Relaxed crystal structures

Ba4HfTi3O12 (R3m), relaxed in r2SCAN:
{"group": "R3m", "cell": {"a": 11.481, "c": 7.051}, "sites": [["Ba", "3a", 0, 0, 0.5], ["Ba", "9b", 0.4998, -0.4998, 0.4985], ["Hf", "3a", 0, 0, 1.0041], ["Ti", "9b", 0.5042, -0.5042, 0.9853], ["O", "9b", 0.0851, -0.0851, 0.181], ["O", "9b", 0.9137, -0.9137, 0.8383], ["O", "18c", 0.5857, 0.9139, 0.1795]]}

RbBaTiTaO6 (R3m), relaxed in r2SCAN:
{"group": "R3m", "cell": {"a": 5.71, "c": 14.024}, "sites": [["Rb", "3a", 0, 0, 0.75], ["Ba", "3a", 0, 0, 0.2489], ["Ti", "3a", 0, 0, 0.9913], ["Ta", "3a", 0, 0, 0.4951], ["O", "9b", 0.1689, -0.1689, 0.0896], ["O", "9b", 0.8362, -0.8362, 0.9226]]}

Ba7HfTi6O21 (R3), relaxed in r2SCAN:
{"group": "R3", "cell": {"a": 15.108, "c": 7.021}, "sites": [["Ba", "3a", 0, 0, 0.5], ["Ba", "9b", 0.2397, 0.049, 0.8273], ["Ba", "9b", 0.7589, 0.9527, 0.1626], ["Hf", "3a", 0, 0, 0.9964], ["Ti", "9b", 0.2408, 0.0482, 0.3178], ["Ti", "9b", 0.7645, 0.9537, 0.6485], ["O", "9b", 0.1221, 0.0233, 0.1803], ["O", "9b", 0.3581, 0.0711, 0.5107], ["O", "9b", 0.5968, 0.1192, 0.8421], ["O", "9b", 0.8383, 0.168, 0.1788], ["O", "9b", 0.0745, 0.2157, 0.5101], ["O", "9b", 0.3124, 0.2631, 0.8447], ["O", "9b", 0.5435, 0.3086, 0.1696]]}

Ba4HfTi3O12 (R3m), relaxed in r2SCAN:
{"group": "R3m", "cell": {"a": 5.719, "c": 28.077}, "sites": [["Ba", "3a", 0, 0, 0.125], ["Ba", "3a", 0, 0, 0.3736], ["Ba", "3a", 0, 0, 0.62], ["Ba", "3a", 0, 0, 0.872], ["Hf", "3a", 0, 0, 0.9969], ["Ti", "3a", 0, 0, 0.2453], ["Ti", "3a", 0, 0, 0.4955], ["Ti", "3a", 0, 0, 0.7469], ["O", "9b", 0.8282, -0.8282, 0.0435], ["O", "9b", 0.4973, -0.4973, 0.1255], ["O", "9b", 0.165, -0.165, 0.2077], ["O", "9b", 0.8374, -0.8374, 0.2901]]}

Ba2Ti2GeO8 (Cmm2), relaxed in r2SCAN:
{"group": "Cmm2", "cell": {"a": 12.472, "b": 12.566, "c": 5.38}, "sites": [["Ba", "4d", 0.3269, 0, -0.0029], ["Ba", "4e", 0, 0.1697, 0], ["Ti", "4c", 0.25, 0.25, 0.5581], ["Ge", "4d", 0.1322, 0, 0.5176], ["Ti", "4e", 0, 0.3658, 0.5307], ["O", "2a", 0, 0, 0.6533], ["O", "2b", 0, 0.5, 0.6708], ["O", "4d", 0.1266, 0, 0.1991], ["O", "4e", 0, 0.3699, 0.2039], ["O", "8f", 0.1935, 0.1085, 0.6624], ["O", "8f", 0.1129, 0.3028, 0.6779], ["O", "4c", 0.25, 0.25, 0.244]]}

RbBaTiTaO6 (P3m1), relaxed in r2SCAN:
{"group": "P3m1", "cell": {"a": 5.805, "c": 14.14}, "sites": [["Rb", "1a", 0, 0, 0.25], ["Rb", "1b", "1/3", "2/3", 0.1053], ["Rb", "1b", "1/3", "2/3", 0.3987], ["Ba", "1a", 0, 0, 0.7521], ["Ba", "1c", "2/3", "1/3", 0.6022], ["Ba", "1c", "2/3", "1/3", 0.9039], ["Ta", "1a", 0, 0, 0.0073], ["Ta", "1a", 0, 0, 0.5032], ["Ta", "1c", "2/3", "1/3", 0.3465], ["Ti", "1c", "2/3", "1/3", 0.1572], ["Ti", "1b", "1/3", "2/3", 0.6613], ["Ti", "1b", "1/3", "2/3", 0.8521], ["O", "3d", 0.5239, -0.5239, 0.2483], ["O", "3d", 0.4807, -0.4807, 0.7479], ["O", "3d", 0.8337, -0.8337, 0.0733], ["O", "3d", 0.833, -0.833, 0.423], ["O", "3d", 0.1618, -0.1618, 0.5832], ["O", "3d", 0.1646, -0.1646, 0.9128]]}

RbBaTiTaO6 (P63/mmc), relaxed in r2SCAN:
{"group": "P6_3/mmc", "cell": {"a": 5.769, "c": 18.829}, "sites": [["Ba", "2a", 0, 0, 0], ["Ba", "2d", "2/3", "1/3", 0.25], ["Rb", "4f", "1/3", "2/3", 0.137], ["Ta", "4f", "2/3", "1/3", 0.0627], ["Ti", "4e", 0, 0, 0.1805], ["O", "6g", 0.5, 0, 0], ["O", "12k", 0.8307, 0.6614, 0.1213], ["O", "6h", 0.1434, 0.2868, 0.25]]}

RbBaTiTaO6 (Cmc21), relaxed in r2SCAN:
{"group": "Cmc2_1", "cell": {"a": 5.766, "b": 10.052, "c": 18.871}, "sites": [["Ba", "4a", 0, 0.0051, 0], ["Ba", "4a", 0, 0.6674, 0.25], ["Rb", "4a", 0, 0.341, 0.1367], ["Rb", "4a", 0, 0.6709, 0.8632], ["Ta", "4a", 0, 0.6764, 0.0625], ["Ta", "4a", 0, 0.3421, 0.9374], ["Ti", "4a", 0, 0.0178, 0.1802], ["Ti", "4a", 0, 0.0137, 0.8196], ["O", "4a", 0, 0.4964, 0.0001], ["O", "8b", 0.7513, 0.7478, -0.0001], ["O", "4a", 0, 0.8297, 0.1212], ["O", "8b", 0.247, 0.5852, 0.1211], ["O", "4a", 0, 0.1672, 0.8784], ["O", "8b", 0.2455, 0.4133, 0.879], ["O", "4a", 0, 0.1486, 0.2463], ["O", "8b", 0.2161, 0.9324, 0.2517]]}
